Relaxed surfaces of CsGe6Te24Nb24 (P-62m)

Miller indices refer to the conventional cell with roughly a = 19.1 Å, c = 4.9 Å. A slab's termination, or an adsorbate's site, needn't be the most stable one. Unless it was free, the lattice is the bulk crystal's, which may come from another functional.

A (20-21) slab (3 Cs, 18 Ge, 72 Nb and 72 Te atoms), relaxed in r2SCAN+rVV10 with the first 61 atoms held:
165
Lattice="19.2095 0 0 9.6047 19.2982 0 0 0 29.4272" pbc="T T F"
Te 5.369 9.256 12.406
Te 18.742 4.149 12.572
Nb 5.408 4.016 12.65
Ge 12.985 11.152 12.709
Nb 11.811 13.526 12.732
Nb 12.373 8.576 12.806
Te 18.076 18.059 12.904
Te 26.033 18.059 12.904
Nb 21.977 8.243 13.001
Nb 2.206 3.294 13.075
Ge 3.381 5.667 13.098
Te 19.159 7.968 13.163
Te 9.137 12.671 13.235
Nb 15.013 12.804 13.157
Te 14.974 7.563 13.401
Te 9.68 2.429 13.583
Te 15.275 2.423 13.587
Nb 20.394 16.623 13.748
Nb 23.74 16.623 13.748
Nb 12.471 2.029 13.818
Nb 5.652 6.808 13.845
Te 4.402 1.726 13.997
Ge 22.053 18.678 13.957
Te 10.995 15.983 14.124
Nb 10.935 10.774 14.35
Te 21.534 10.808 14.33
Te 16.81 10.92 14.264
Nb 20.304 5.745 14.47
Nb 13.584 14.988 14.709
Nb 14.166 10.008 14.8
Ge 12.985 12.392 14.817
Te 16.39 14.732 14.859
Te 22.08 14.657 14.904
Cs 0 0 15.011
Nb 10.086 0 15.011
Nb 14.798 0 15.011
Te 12.475 4.642 15.119
Te 6.785 4.566 15.163
Ge 22.59 6.907 15.205
Nb 23.771 9.29 15.223
Nb 3.979 4.31 15.314
Nb 10.7 13.553 15.553
Te 11.929 8.49 15.693
Nb 20.54 8.524 15.673
Te 7.206 8.378 15.759
Te 20.6 3.316 15.899
Te 14.006 17.573 16.026
Ge 12.448 0.62 16.065
Nb 15.257 12.491 16.177
Nb 22.076 17.269 16.205
Nb 10.789 2.675 16.275
Nb 14.135 2.675 16.275
Te 19.284 16.869 16.44
Te 24.88 16.875 16.436
Te 24.579 11.735 16.622
Te 18.742 6.628 16.788
Nb 5.408 6.495 16.866
Te 9.554 11.33 16.86
Ge 12.985 13.631 16.925
Nb 11.811 16.004 16.948
Nb 12.373 11.055 17.021
Te 5.372 6.69 8.222
Te 18.937 1.513 8.275
Ge 3.41 3.123 8.552
Te 25.81 15.446 8.565
Te 9.378 9.942 8.67
Te 18.122 15.516 8.749
Nb 11.855 11.172 8.83
Nb 5.385 1.488 8.874
Te 19.257 5.489 8.914
Nb 22.036 5.81 8.966
Nb 2.177 0.914 9.073
Nb 14.978 10.595 9.193
Ge 22.005 16.125 9.448
Te 13.856 18.387 9.368
Te 19.331 19.229 9.363
Te 24.79 19.233 9.371
Nb 5.566 4.315 9.676
Te 16.553 8.399 9.674
Te 11.061 13.593 9.833
Nb 23.763 14.246 9.775
Nb 20.239 14.262 9.808
Nb 22.061 18.898 9.788
Nb 20.353 3.222 10.148
Te 21.565 8.32 10.135
Te 22.004 12.188 10.257
Cs 9.471 16.973 10.325
Nb 10.792 8.424 10.411
Ge 13.047 9.523 10.389
Te 15.437 4.799 10.55
Nb 13.555 12.449 10.585
Te 16.422 12.426 10.602
Nb 19.704 16.788 10.744
Nb 24.328 16.772 10.7
Nb 14.385 7.1 10.843
Te 12.48 2.178 10.923
Te 6.927 2.161 10.989
Ge 3.348 4.332 10.984
Nb 4.567 6.752 11.01
Nb 4.035 1.819 11.072
Te 11.829 6.02 11.149
Nb 10.776 11.079 11.293
Nb 20.545 6.014 11.428
Te 7.229 5.878 11.499
Te 1.434 0.84 11.726
Nb 15.224 10.051 11.844
Te 14.007 15.108 11.821
Ge 22.047 17.337 11.833
Nb 10.8 0.16 12.033
Nb 14.122 0.155 12.029
Nb 22.042 14.765 11.991
Te 19.255 14.388 12.346
Te 24.861 14.399 12.272
Te 9.489 8.906 12.743
Te 8.471 1.249 17.129
Te 16.448 1.3 17.17
Nb 21.416 5.814 17.306
Ge 22.636 8.237 17.318
Te 19.026 10.377 17.33
Nb 21.947 10.74 17.252
Nb 15.036 15.278 17.371
Te 9.154 15.115 17.48
Te 14.975 10.058 17.616
Te 9.563 4.809 17.861
Te 15.358 4.824 17.915
Nb 20.403 19.12 17.969
Nb 23.741 19.137 17.969
Nb 12.453 4.518 18.063
Ge 12.45 1.919 18.176
Te 4.375 4.187 18.199
Nb 5.627 9.313 18.181
Te 10.948 18.338 18.265
Nb 20.408 8.252 18.613
Nb 10.986 13.276 18.626
Te 16.84 13.358 18.61
Te 21.708 13.405 18.869
Nb 14.176 12.554 18.951
Ge 13.03 15.029 18.982
Te 16.383 17.176 18.955
Te 22.085 17.137 19.108
Nb 13.591 17.69 19.089
Nb 10.164 2.397 19.203
Nb 14.71 2.422 19.234
Te 12.418 7.413 19.246
Nb 23.835 11.652 19.238
Nb 3.939 6.744 19.336
Te 6.705 7.02 19.4
Nb 20.574 11.039 19.442
Nb 10.778 15.956 19.701
Cs 20.071 2.294 19.767
Ge 22.567 9.438 19.76
Te 12.09 11.037 20.04
Te 20.598 5.933 20.146
Te 7.026 10.923 20.095
Nb 12.474 0.446 20.243
Nb 11.08 5.224 20.167
Nb 13.756 5.227 20.183
Nb 15.208 15.015 20.208
Te 4.296 0.609 20.378
Te 9.706 0.073 20.633
Te 15.255 0.082 20.632
Ge 12.424 3.059 20.699
Nb 12.441 13.653 21.05
Te 9.644 13.828 21.091
Ge 13.031 16.226 21.224
